Relaxed structures from a DFT study of N at the coincidence interface of Ir(111) with Ti(0001)

They can include metastable forms and reference structures, such as a clean host or a free molecule. Learned potentials proposed many of the starting structures, and made any amorphous part.

A periodic cell (Ir96NTi52), relaxed in r2SCAN with the first 29 atoms held:
149
Lattice="10.8748 0 0 -5.4374 9.4178 0 -5.4374 3.1393 22.3239" pbc="T T T"
Ti -0.002 6.284 19.04
Ti -1.006 3.312 19.089
Ti 2.098 4.224 19.104
Ti -5.723 4.814 19.077
Ti -2.835 5.494 19.104
Ti 3.073 6.9 19.089
Ti -4.778 7.693 19.085
Ti -2.073 8.639 19.089
Ti 0.731 9.132 19.104
Ti -7.268 9.715 19.085
Ti -4.272 10.86 19.085
Ti -1.306 11.481 19.077
Ti -9.289 11.973 19.077
Ir 2.733 3.051 21.202
Ir 5.435 3.144 21.175
Ir -2.685 3.217 21.197
Ir 0.084 3.154 21.236
Ir -4.169 5.532 21.202
Ir -1.327 5.504 21.198
Ir 1.336 5.526 21.198
Ir 3.996 5.493 21.197
Ir -2.755 7.774 21.236
Ir -0.015 7.821 21.198
Ir 2.666 7.923 21.236
Ir -1.316 10.141 21.197
Ir 1.43 10.268 21.202
Ir -5.53 7.881 21.323
Ir -4.059 10.115 21.323
Ir -6.73 10.272 21.323
Ir -0.02 1.565 1.165
Ir 2.699 1.581 1.166
Ir 5.457 1.574 1.166
Ir 8.158 1.556 1.166
Ir -1.404 3.92 1.192
Ir 1.317 3.914 1.191
Ir 4.065 3.91 1.167
Ir 6.784 3.948 1.167
Ir -2.713 6.327 1.19
Ir -0.001 6.284 1.226
Ir 2.746 6.252 1.193
Ir 5.45 6.295 1.166
Ir 1.391 8.611 1.19
Ir 4.094 8.628 1.165
Ir -4.079 8.659 1.165
Ir -1.348 8.679 1.193
Ir 1.353 0.797 3.377
Ir 4.078 0.805 3.388
Ir 6.797 0.786 3.389
Ir 9.51 0.781 3.377
Ir -0.02 3.134 3.384
Ir 2.714 3.143 3.389
Ir 5.436 3.144 3.389
Ir 8.14 3.137 3.387
Ir -1.37 5.499 3.393
Ir 1.362 5.489 3.394
Ir 4.089 5.49 3.388
Ir 6.796 5.502 3.389
Ir 2.736 7.841 3.385
Ir -2.719 7.874 3.384
Ir 0.006 7.86 3.394
Ir 5.445 7.855 3.377
Ir 1.356 2.343 5.594
Ir -1.362 2.36 5.595
Ir 4.079 2.352 5.605
Ir 6.8 2.365 5.605
Ir -2.736 4.724 5.596
Ir -0.008 4.705 5.583
Ir 2.716 4.694 5.596
Ir 5.428 4.713 5.605
Ir -4.092 7.077 5.594
Ir -1.365 7.077 5.583
Ir 1.368 7.067 5.583
Ir 4.078 7.065 5.596
Ir -5.438 9.422 5.596
Ir -2.719 9.423 5.596
Ir 0.015 9.431 5.597
Ir 2.732 9.429 5.594
Ir -0.02 1.575 7.822
Ir 2.734 1.569 7.821
Ir 5.454 1.586 7.817
Ir 8.151 1.589 7.821
Ir -1.394 3.946 7.784
Ir 1.345 3.885 7.785
Ir 4.079 3.907 7.817
Ir 6.777 3.936 7.817
Ir 2.718 6.244 7.784
Ir -2.75 6.315 7.785
Ir -0.001 6.282 7.75
Ir 5.424 6.271 7.821
Ir 1.403 8.646 7.786
Ir 4.087 8.619 7.821
Ir -4.068 8.654 7.821
Ir -1.327 8.656 7.784
Ir 1.317 5.454 9.935
Ir -1.376 5.554 9.935
Ir 0.057 7.838 9.935
Ir -0.073 3.145 10.09
Ir 2.673 3.081 10.122
Ir 5.437 3.143 10.142
Ir -2.735 3.229 10.115
Ir 4.01 5.44 10.114
Ir -4.111 5.566 10.122
Ir 2.751 7.788 10.088
Ir -5.429 7.881 10.116
Ir -2.681 7.913 10.088
Ir -6.776 10.183 10.117
Ir -4.111 10.198 10.117
Ir -1.276 10.177 10.114
Ir 1.435 10.199 10.121
Ti -2.108 2.066 12.218
Ti 0.973 2.875 12.248
Ti 3.846 3.712 12.233
Ti -4.145 4.237 12.235
Ti -1.152 4.837 12.219
Ti 1.823 6.005 12.218
Ti 4.703 6.561 12.22
Ti -3.439 7.146 12.246
Ti -0.674 7.998 12.218
Ti 2.473 8.824 12.248
Ti -2.592 10.219 12.217
Ti 0.306 10.892 12.233
Ti -5.433 9.422 12.292
N -0.002 6.281 12.771
Ti -3.768 2.624 14.494
Ti -0.863 3.288 14.548
Ti 2.134 4.108 14.533
Ti 5.055 4.846 14.495
Ti -2.947 5.525 14.535
Ti 3.024 7.028 14.55
Ti -2.16 8.527 14.548
Ti 0.817 9.214 14.534
Ti -1.282 11.376 14.493
Ti 0.005 6.281 14.634
Ti -5 7.74 14.559
Ti -7.111 9.883 14.559
Ti -4.198 10.641 14.56
Ti 0.838 2.985 16.802
Ti 3.765 3.668 16.835
Ti -4.148 4.325 16.834
Ti -1.285 4.997 16.798
Ti 1.755 5.812 16.8
Ti -6.218 6.553 16.83
Ti -3.279 7.205 16.801
Ti -0.474 8.037 16.797
Ti 2.434 8.659 16.801
Ti -2.564 10.18 16.83
Ti 0.377 10.853 16.834
Ti -7.535 11.533 16.83
Ti -5.44 9.422 16.866

A periodic cell (Ir96NTi52), relaxed in r2SCAN with the first 29 atoms held:
149
Lattice="10.8748 0 0 -5.4374 9.4178 0 -5.4374 3.1393 22.3239" pbc="T T T"
Ti -0.002 6.284 19.04
Ti -1.006 3.312 19.089
Ti 2.098 4.224 19.104
Ti -5.723 4.814 19.077
Ti -2.835 5.494 19.104
Ti 3.073 6.9 19.089
Ti -4.778 7.693 19.085
Ti -2.073 8.639 19.089
Ti 0.731 9.132 19.104
Ti -7.268 9.715 19.085
Ti -4.272 10.86 19.085
Ti -1.306 11.481 19.077
Ti -9.289 11.973 19.077
Ir 2.733 3.051 21.202
Ir 5.435 3.144 21.175
Ir -2.685 3.217 21.197
Ir 0.084 3.154 21.236
Ir -4.169 5.532 21.202
Ir -1.327 5.504 21.198
Ir 1.336 5.526 21.198
Ir 3.996 5.493 21.197
Ir -2.755 7.774 21.236
Ir -0.015 7.821 21.198
Ir 2.666 7.923 21.236
Ir -1.316 10.141 21.197
Ir 1.43 10.268 21.202
Ir -5.53 7.881 21.323
Ir -4.059 10.115 21.323
Ir -6.73 10.272 21.323
Ir -0.008 1.569 1.168
Ir 2.711 1.585 1.166
Ir 5.468 1.578 1.166
Ir 8.168 1.561 1.17
Ir -1.393 3.924 1.193
Ir 1.328 3.919 1.191
Ir 4.076 3.915 1.168
Ir 6.795 3.951 1.166
Ir -2.701 6.329 1.188
Ir 0.01 6.289 1.225
Ir 2.757 6.258 1.192
Ir 5.462 6.301 1.166
Ir 1.404 8.615 1.192
Ir 4.106 8.634 1.168
Ir -4.066 8.664 1.163
Ir -1.335 8.683 1.191
Ir 1.374 0.802 3.379
Ir 4.098 0.809 3.387
Ir 6.816 0.793 3.39
Ir 9.529 0.79 3.385
Ir -0.002 3.145 3.385
Ir 8.158 3.145 3.389
Ir 2.733 3.151 3.385
Ir 5.455 3.151 3.39
Ir -1.354 5.509 3.392
Ir 1.38 5.499 3.393
Ir 4.11 5.499 3.386
Ir 6.818 5.512 3.387
Ir 2.752 7.85 3.388
Ir -2.699 7.878 3.381
Ir 0.022 7.867 3.395
Ir 5.466 7.862 3.377
Ir -1.339 2.374 5.597
Ir 1.378 2.353 5.587
Ir 4.103 2.357 5.597
Ir 6.823 2.374 5.605
Ir -2.711 4.734 5.599
Ir 0.014 4.721 5.584
Ir 2.742 4.707 5.589
Ir 5.454 4.721 5.603
Ir -4.063 7.083 5.601
Ir -1.339 7.086 5.59
Ir 1.396 7.081 5.586
Ir 4.106 7.077 5.593
Ir -5.413 9.433 5.597
Ir -2.693 9.427 5.593
Ir 0.04 9.438 5.602
Ir 2.757 9.44 5.6
Ir 0.004 1.591 7.821
Ir 2.76 1.562 7.797
Ir 5.485 1.587 7.816
Ir 8.184 1.606 7.823
Ir 1.374 3.9 7.769
Ir 4.11 3.91 7.806
Ir 6.812 3.946 7.819
Ir -1.364 3.972 7.793
Ir -2.707 6.32 7.808
Ir 0.03 6.306 7.751
Ir 2.755 6.263 7.777
Ir 5.461 6.279 7.815
Ir 4.122 8.638 7.825
Ir -4.037 8.662 7.817
Ir -1.292 8.659 7.804
Ir 1.431 8.667 7.797
Ir 1.368 5.48 9.9
Ir 2.72 3.085 9.997
Ir -1.316 5.613 10.034
Ir 0.145 7.847 10.019
Ir 5.465 3.145 10.132
Ir -0.019 3.191 10.056
Ir -2.696 3.257 10.116
Ir 4.047 5.448 10.089
Ir -4.08 5.575 10.124
Ir 2.823 7.794 10.08
Ir -5.381 7.897 10.114
Ir -2.659 7.934 10.087
Ir -6.734 10.212 10.131
Ir -4.073 10.218 10.127
Ir -1.257 10.185 10.135
Ir 1.469 10.243 10.118
Ti -2.187 2.029 12.216
Ti 0.882 2.782 12.248
Ti 3.763 3.719 12.206
Ti -4.211 4.202 12.235
Ti 1.707 6.033 12.21
Ti 4.658 6.585 12.202
Ti -3.405 7.048 12.244
Ti -0.713 7.966 12.229
Ti 2.293 8.809 12.211
Ti -2.656 10.084 12.228
Ti 0.225 10.86 12.239
Ti -1.336 4.808 12.262
Ti -5.521 9.357 12.291
N 2.014 4.262 12.804
Ti -3.828 2.581 14.488
Ti 5.037 4.845 14.523
Ti -2.975 5.498 14.514
Ti -0.102 6.352 14.523
Ti 2.969 7.059 14.543
Ti -2.175 8.462 14.539
Ti 0.738 9.124 14.488
Ti -7.195 9.838 14.545
Ti -1.339 11.33 14.529
Ti -0.954 3.221 14.566
Ti -5.015 7.708 14.551
Ti -4.292 10.585 14.583
Ti 1.885 4.048 14.659
Ti 3.768 3.671 16.823
Ti -4.156 4.309 16.829
Ti -1.23 5.023 16.761
Ti 1.659 5.883 16.777
Ti -6.248 6.543 16.83
Ti -3.309 7.196 16.797
Ti -0.499 7.982 16.795
Ti 2.411 8.665 16.799
Ti -2.594 10.165 16.831
Ti 0.348 10.829 16.829
Ti -7.57 11.527 16.843
Ti 0.758 2.909 16.858
Ti -5.473 9.39 16.868

A periodic cell (Ir96NTi52), relaxed in r2SCAN with the first 29 atoms held:
149
Lattice="10.8748 0 0 -5.4374 9.4178 0 -5.4374 3.1393 22.3239" pbc="T T T"
Ti -0.002 6.284 19.04
Ti -1.006 3.312 19.089
Ti 2.098 4.224 19.104
Ti -5.723 4.814 19.077
Ti -2.835 5.494 19.104
Ti 3.073 6.9 19.089
Ti -4.778 7.693 19.085
Ti -2.073 8.639 19.089
Ti 0.731 9.132 19.104
Ti -7.268 9.715 19.085
Ti -4.272 10.86 19.085
Ti -1.306 11.481 19.077
Ti -9.289 11.973 19.077
Ir 2.733 3.051 21.202
Ir 5.435 3.144 21.175
Ir -2.685 3.217 21.197
Ir 0.084 3.154 21.236
Ir -4.169 5.532 21.202
Ir -1.327 5.504 21.198
Ir 1.336 5.526 21.198
Ir 3.996 5.493 21.197
Ir -2.755 7.774 21.236
Ir -0.015 7.821 21.198
Ir 2.666 7.923 21.236
Ir -1.316 10.141 21.197
Ir 1.43 10.268 21.202
Ir -5.53 7.881 21.323
Ir -4.059 10.115 21.323
Ir -6.73 10.272 21.323
Ir 0.001 1.548 1.168
Ir 8.177 1.539 1.17
Ir 2.719 1.567 1.17
Ir 5.475 1.561 1.168
Ir -1.383 3.904 1.192
Ir 1.336 3.9 1.19
Ir 4.083 3.896 1.165
Ir 6.803 3.933 1.165
Ir 2.764 6.239 1.189
Ir -2.693 6.312 1.189
Ir 0.018 6.272 1.225
Ir 5.471 6.281 1.161
Ir -4.057 8.645 1.165
Ir 1.411 8.597 1.192
Ir 4.115 8.612 1.163
Ir -1.326 8.665 1.196
Ir 1.388 0.767 3.381
Ir 4.11 0.78 3.391
Ir 6.828 0.76 3.395
Ir 9.541 0.752 3.381
Ir 0.012 3.111 3.381
Ir 2.746 3.122 3.385
Ir 5.465 3.121 3.391
Ir 8.169 3.112 3.384
Ir -1.338 5.477 3.392
Ir 1.396 5.47 3.39
Ir 4.123 5.47 3.381
Ir 6.826 5.481 3.382
Ir -2.685 7.847 3.387
Ir 0.037 7.837 3.399
Ir 2.766 7.816 3.385
Ir 5.476 7.826 3.37
Ir -1.327 2.323 5.579
Ir 1.397 2.306 5.58
Ir 4.118 2.321 5.603
Ir 6.832 2.338 5.604
Ir -2.696 4.693 5.585
Ir 0.037 4.676 5.573
Ir 2.761 4.671 5.59
Ir 5.467 4.689 5.604
Ir -4.041 7.04 5.601
Ir -1.313 7.044 5.592
Ir 1.417 7.041 5.587
Ir 4.125 7.035 5.6
Ir -5.395 9.38 5.591
Ir -2.675 9.384 5.603
Ir 0.054 9.398 5.607
Ir 2.768 9.394 5.604
Ir 1.41 3.845 7.75
Ir -1.341 3.892 7.75
Ir 0.08 6.248 7.75
Ir 0.035 1.504 7.786
Ir 2.784 1.514 7.81
Ir 5.49 1.541 7.824
Ir 8.187 1.552 7.812
Ir 4.123 3.87 7.816
Ir 6.817 3.907 7.803
Ir 2.78 6.211 7.801
Ir 5.488 6.238 7.836
Ir -2.663 6.266 7.797
Ir -4.006 8.603 7.832
Ir -1.274 8.608 7.811
Ir 1.436 8.608 7.815
Ir 4.132 8.588 7.821
Ir 0.027 3.067 9.896
Ir -1.254 5.455 9.915
Ir -2.68 3.179 10.038
Ir 1.396 5.372 9.981
Ir 2.744 3.028 10.087
Ir 5.476 3.111 10.136
Ir 4.11 5.429 10.136
Ir -3.993 5.536 10.134
Ir -5.372 7.822 10.136
Ir -2.583 7.806 10.124
Ir 0.164 7.755 10.062
Ir 2.834 7.757 10.089
Ir -4.059 10.133 10.137
Ir -1.234 10.127 10.126
Ir -6.74 10.154 10.137
Ir 1.47 10.193 10.126
Ti -2.164 2.207 12.209
Ti 0.867 3.145 12.179
Ti 3.736 3.815 12.224
Ti -4.355 4.364 12.247
Ti 1.623 6.144 12.217
Ti -0.735 8.184 12.238
Ti 2.28 8.873 12.219
Ti -2.658 10.347 12.214
Ti 0.236 10.97 12.238
Ti -1.616 5.25 12.255
Ti 4.509 6.679 12.278
Ti -3.63 7.398 12.283
Ti -5.569 9.513 12.286
N -0.858 3.595 12.802
Ti 4.053 2.048 14.486
Ti -3.893 2.677 14.53
Ti 2.077 4.234 14.526
Ti 4.925 4.915 14.545
Ti -0.084 6.441 14.518
Ti 2.856 7.116 14.528
Ti -2.213 8.561 14.523
Ti 0.684 9.238 14.495
Ti -3.104 5.705 14.552
Ti -5.122 7.855 14.582
Ti -7.264 9.935 14.574
Ti -4.282 10.693 14.566
Ti -1.041 3.339 14.653
Ti 0.836 3.025 16.784
Ti 3.721 3.706 16.84
Ti -4.161 4.352 16.836
Ti -1.288 5.139 16.769
Ti 1.658 5.873 16.782
Ti -6.286 6.597 16.826
Ti -3.354 7.265 16.819
Ti -0.508 8.016 16.792
Ti 2.387 8.694 16.802
Ti -2.599 10.196 16.826
Ti 0.316 10.882 16.834
Ti -5.506 9.486 16.873
Ti -7.633 11.535 16.872

A periodic cell (Ir95NTi52), relaxed in r2SCAN with the first 29 atoms held:
148
Lattice="10.8748 0 0 -5.4374 9.4178 0 -5.4374 3.1393 22.3239" pbc="T T T"
Ti -0.002 6.284 19.04
Ti -1.006 3.312 19.089
Ti 2.098 4.224 19.104
Ti -5.723 4.814 19.077
Ti -2.835 5.494 19.104
Ti 3.073 6.9 19.089
Ti -4.778 7.693 19.085
Ti -2.073 8.639 19.089
Ti 0.731 9.132 19.104
Ti -7.268 9.715 19.085
Ti -4.272 10.86 19.085
Ti -1.306 11.481 19.077
Ti -9.289 11.973 19.077
Ir 2.733 3.051 21.202
Ir 5.435 3.144 21.175
Ir -2.685 3.217 21.197
Ir 0.084 3.154 21.236
Ir -4.169 5.532 21.202
Ir -1.327 5.504 21.198
Ir 1.336 5.526 21.198
Ir 3.996 5.493 21.197
Ir -2.755 7.774 21.236
Ir -0.015 7.821 21.198
Ir 2.666 7.923 21.236
Ir -1.316 10.141 21.197
Ir 1.43 10.268 21.202
Ir -5.53 7.881 21.323
Ir -4.059 10.115 21.323
Ir -6.73 10.272 21.323
Ir 0.025 1.577 1.174
Ir 2.744 1.593 1.173
Ir 5.5 1.584 1.17
Ir 8.201 1.567 1.175
Ir -1.36 3.929 1.201
Ir 1.36 3.928 1.196
Ir 4.108 3.923 1.172
Ir 6.825 3.955 1.173
Ir -2.669 6.337 1.204
Ir 0.042 6.297 1.228
Ir 2.789 6.27 1.193
Ir 5.496 6.311 1.17
Ir 1.436 8.623 1.194
Ir 4.139 8.642 1.172
Ir -4.03 8.673 1.169
Ir -1.3 8.691 1.194
Ir 1.427 0.816 3.387
Ir 4.152 0.823 3.396
Ir 6.868 0.802 3.402
Ir 9.582 0.802 3.394
Ir 0.051 3.156 3.393
Ir 2.785 3.163 3.398
Ir 5.505 3.162 3.396
Ir 8.211 3.152 3.397
Ir -1.294 5.52 3.403
Ir 1.435 5.513 3.394
Ir 4.162 5.513 3.386
Ir 6.87 5.523 3.396
Ir -2.641 7.896 3.393
Ir 0.077 7.878 3.4
Ir 2.805 7.864 3.393
Ir 5.521 7.876 3.381
Ir -1.272 2.395 5.609
Ir 1.455 2.378 5.607
Ir 4.161 2.374 5.62
Ir 6.879 2.386 5.614
Ir -2.636 4.748 5.599
Ir 0.09 4.743 5.588
Ir 2.823 4.732 5.595
Ir 5.534 4.743 5.594
Ir -3.979 7.1 5.604
Ir -1.263 7.096 5.599
Ir 1.476 7.097 5.598
Ir 4.195 7.103 5.598
Ir -2.628 9.439 5.604
Ir 0.095 9.447 5.613
Ir -5.337 9.457 5.61
Ir 2.823 9.455 5.612
Ir 0.094 1.631 7.823
Ir 5.553 1.588 7.82
Ir 8.264 1.617 7.841
Ir 1.496 3.937 7.799
Ir 4.19 3.916 7.835
Ir -1.26 3.99 7.801
Ir 6.912 3.952 7.809
Ir -2.58 6.339 7.822
Ir 0.156 6.326 7.778
Ir 2.882 6.317 7.774
Ir 5.586 6.31 7.812
Ir -3.96 8.69 7.841
Ir -1.219 8.672 7.819
Ir 1.502 8.681 7.825
Ir 4.203 8.685 7.845
Ir 2.826 1.613 7.887
Ir 1.621 5.508 9.92
Ir 5.553 3.137 10.038
Ir 0.142 3.242 9.992
Ir 4.307 5.5 10.028
Ir -1.144 5.617 10.047
Ir -2.594 3.255 10.138
Ir -3.905 5.572 10.117
Ir -2.571 7.907 10.123
Ir 0.256 7.867 10.12
Ir 2.957 7.855 10.132
Ir -1.232 10.204 10.128
Ir -3.984 10.281 10.129
Ti 2.898 3.179 10.176
Ir -5.242 7.88 10.15
Ir -6.642 10.33 10.164
Ir 1.528 10.254 10.157
Ti 6.261 4.251 12.173
Ti -1.655 4.744 12.224
Ti 1.017 5.892 12.162
Ti 3.959 6.411 12.214
Ti -0.952 7.971 12.233
Ti 1.989 8.694 12.243
Ti -5.872 9.159 12.245
Ti 0.021 10.911 12.181
Ti -2.48 1.962 12.276
Ti 0.408 2.572 12.268
Ti -3.757 7.066 12.266
Ti -2.898 9.998 12.271
N 0.155 4.415 13.281
Ti 1.837 4.086 14.427
Ti 6.816 2.59 14.494
Ti -1.062 3.304 14.543
Ti -3.193 5.432 14.534
Ti -0.31 6.136 14.47
Ti 2.634 6.952 14.52
Ti -5.325 7.593 14.514
Ti 0.499 9.155 14.482
Ti -7.372 9.789 14.525
Ti -1.576 11.306 14.528
Ti 4.784 4.783 14.594
Ti -2.422 8.371 14.559
Ti -4.483 10.468 14.597
Ti 0.742 2.954 16.774
Ti 3.591 3.615 16.756
Ti -4.253 4.271 16.843
Ti -1.38 5.01 16.792
Ti 1.565 5.775 16.756
Ti -6.379 6.522 16.815
Ti -3.452 7.159 16.806
Ti -0.581 7.913 16.767
Ti 2.313 8.63 16.796
Ti -2.647 10.124 16.834
Ti 0.241 10.822 16.82
Ti -7.649 11.493 16.82
Ti -5.562 9.348 16.865

A periodic cell (Ir96Ti52), relaxed in r2SCAN with the first 29 atoms held:
148
Lattice="10.8748 0 0 -5.4374 9.4178 0 -5.4374 3.1393 22.3239" pbc="T T T"
Ti -0.002 6.284 19.04
Ti -1.006 3.312 19.089
Ti 2.098 4.224 19.104
Ti -5.723 4.814 19.077
Ti -2.835 5.494 19.104
Ti 3.073 6.9 19.089
Ti -4.778 7.693 19.085
Ti -2.073 8.639 19.089
Ti 0.731 9.132 19.104
Ti -7.268 9.715 19.085
Ti -4.272 10.86 19.085
Ti -1.306 11.481 19.077
Ti -9.289 11.973 19.077
Ir 2.733 3.051 21.202
Ir 5.435 3.144 21.175
Ir -2.685 3.217 21.197
Ir 0.084 3.154 21.236
Ir -4.169 5.532 21.202
Ir -1.327 5.504 21.198
Ir 1.336 5.526 21.198
Ir 3.996 5.493 21.197
Ir -2.755 7.774 21.236
Ir -0.015 7.821 21.198
Ir 2.666 7.923 21.236
Ir -1.316 10.141 21.197
Ir 1.43 10.268 21.202
Ir -5.53 7.881 21.323
Ir -4.059 10.115 21.323
Ir -6.73 10.272 21.323
Ir -0.019 1.567 1.171
Ir 2.699 1.583 1.175
Ir 5.458 1.575 1.172
Ir 8.158 1.559 1.173
Ir -1.403 3.921 1.198
Ir 1.318 3.917 1.198
Ir 4.064 3.911 1.175
Ir 6.784 3.949 1.171
Ir -2.714 6.327 1.209
Ir 0 6.286 1.233
Ir 2.745 6.255 1.199
Ir 5.449 6.298 1.175
Ir 1.391 8.613 1.196
Ir 4.095 8.63 1.175
Ir -4.08 8.66 1.174
Ir -1.348 8.68 1.2
Ir 1.353 0.803 3.389
Ir 4.081 0.81 3.397
Ir 6.798 0.79 3.399
Ir 9.51 0.787 3.393
Ir -0.018 3.139 3.394
Ir 2.715 3.149 3.408
Ir 5.436 3.147 3.4
Ir 8.142 3.138 3.397
Ir -1.369 5.502 3.402
Ir 1.364 5.494 3.405
Ir 4.086 5.493 3.397
Ir 6.797 5.506 3.397
Ir 2.733 7.845 3.399
Ir -2.717 7.876 3.394
Ir 0.009 7.864 3.406
Ir 5.441 7.858 3.392
Ir -1.358 2.369 5.614
Ir 1.361 2.354 5.617
Ir 4.079 2.359 5.624
Ir 6.798 2.373 5.619
Ir -2.733 4.73 5.612
Ir -0.018 4.721 5.581
Ir 2.716 4.698 5.621
Ir 5.441 4.725 5.596
Ir -4.091 7.079 5.609
Ir -1.366 7.081 5.599
Ir 1.37 7.068 5.612
Ir 4.076 7.067 5.616
Ir -5.436 9.431 5.613
Ir -2.718 9.415 5.583
Ir 0.016 9.437 5.615
Ir 2.734 9.434 5.613
Ir -0.024 1.589 7.842
Ir 2.734 1.575 7.848
Ir 5.456 1.591 7.835
Ir 8.153 1.601 7.845
Ir 1.348 3.892 7.844
Ir 6.774 3.945 7.838
Ir -1.388 3.961 7.812
Ir 2.712 6.243 7.823
Ir -2.751 6.316 7.81
Ir -0.005 6.285 7.772
Ir 5.417 6.27 7.837
Ir 4.093 8.624 7.849
Ir -4.064 8.662 7.824
Ir -1.324 8.656 7.803
Ir 1.404 8.657 7.812
Ir 4.081 3.91 7.868
Ti 2.701 3.092 9.983
Ir 1.277 5.466 10.005
Ir -1.382 5.597 10.017
Ir 0.092 7.838 10.001
Ir -2.731 3.244 10.14
Ir -0.06 3.151 10.118
Ir -4.143 5.56 10.129
Ir 2.783 7.778 10.101
Ir -5.408 7.906 10.138
Ir -2.689 7.945 10.081
Ir -6.767 10.197 10.143
Ir -4.096 10.228 10.129
Ir -1.279 10.181 10.109
Ir 1.434 10.226 10.147
Ir 5.434 3.139 10.185
Ir 3.966 5.391 10.181
Ti -2.168 2.055 12.238
Ti -1.11 4.813 12.234
Ti 4.708 6.58 12.212
Ti -3.338 7.02 12.224
Ti -0.647 7.954 12.238
Ti 2.344 8.799 12.238
Ti -2.642 10.093 12.221
Ti 0.199 10.889 12.25
Ti 0.963 2.809 12.32
Ti -4.179 4.211 12.256
Ti 1.842 5.967 12.27
Ti -5.474 9.39 12.307
Ti 3.742 3.756 12.497
Ir 1.546 4.311 14.404
Ti -3.834 2.581 14.506
Ti -0.897 3.333 14.532
Ti 5.068 4.918 14.545
Ti -2.878 5.492 14.486
Ti -0.073 6.291 14.465
Ti 3.05 6.991 14.516
Ti -2.127 8.489 14.539
Ti 0.799 9.126 14.493
Ti -4.964 7.732 14.561
Ti -7.113 9.845 14.558
Ti -4.179 10.584 14.581
Ti -1.388 11.311 14.552
Ti 1.723 5.778 16.743
Ti 0.919 2.982 16.764
Ti 3.68 3.711 16.764
Ti -4.132 4.314 16.827
Ti -1.236 5.025 16.788
Ti -3.271 7.173 16.785
Ti -0.447 7.955 16.779
Ti 2.435 8.659 16.785
Ti 0.361 10.827 16.824
Ti -7.526 11.528 16.824
Ti -6.21 6.585 16.85
Ti -5.446 9.421 16.881
Ti -2.565 10.103 16.858
